Relaxed crystal structures

NdScSi (I4/mmm), relaxed in r2SCAN+rVV10:
{"group": "I4/mmm", "cell": {"a": 4.28, "c": 15.883}, "sites": [["Nd", "4e", 0, 0, 0.1777], ["Sc", "4c", 0, 0.5, 0], ["Si", "4e", 0, 0, 0.3787]]}

Sc2Ni2In (P4/mbm), relaxed in r2SCAN+rVV10:
{"group": "P4/mbm", "cell": {"a": 7.119, "c": 3.294}, "sites": [["Sc", "4g", 0.1707, 0.6707, 0], ["Ni", "4h", 0.3771, 0.8771, 0.5], ["In", "2b", 0, 0, 0.5]]}

Sc7P3 (P63mc), relaxed in r2SCAN+rVV10:
{"group": "P6_3mc", "cell": {"a": 8.953, "c": 5.648}, "sites": [["Sc", "2b", "1/3", "2/3", 0], ["Sc", "6c", 0.1237, 0.8763, 0.1733], ["Sc", "6c", 0.4653, 0.5347, 0.435], ["P", "6c", 0.1915, 0.8085, 0.7274]]}

Sc2Ni (Fd-3m), relaxed in r2SCAN+rVV10:
{"group": "Fd-3m", "origin": 2, "cell": {"a": 12.024}, "sites": [["Sc", "16c", 0, 0, 0], ["Sc", "48f", 0.4389, 0.125, 0.125], ["Ni", "32e", 0.2094, 0.2094, 0.2094]]}

Sc3Co2Ge3 (Cmcm), relaxed in r2SCAN+rVV10:
{"group": "Cmcm", "cell": {"a": 4.019, "b": 9.928, "c": 13.088}, "sites": [["Sc", "4c", 0, 0.143, 0.25], ["Sc", "8f", 0, 0.4183, 0.111], ["Co", "8f", 0, 0.2872, 0.5875], ["Ge", "4c", 0, 0.8417, 0.25], ["Ge", "8f", 0, 0.1159, 0.0429]]}
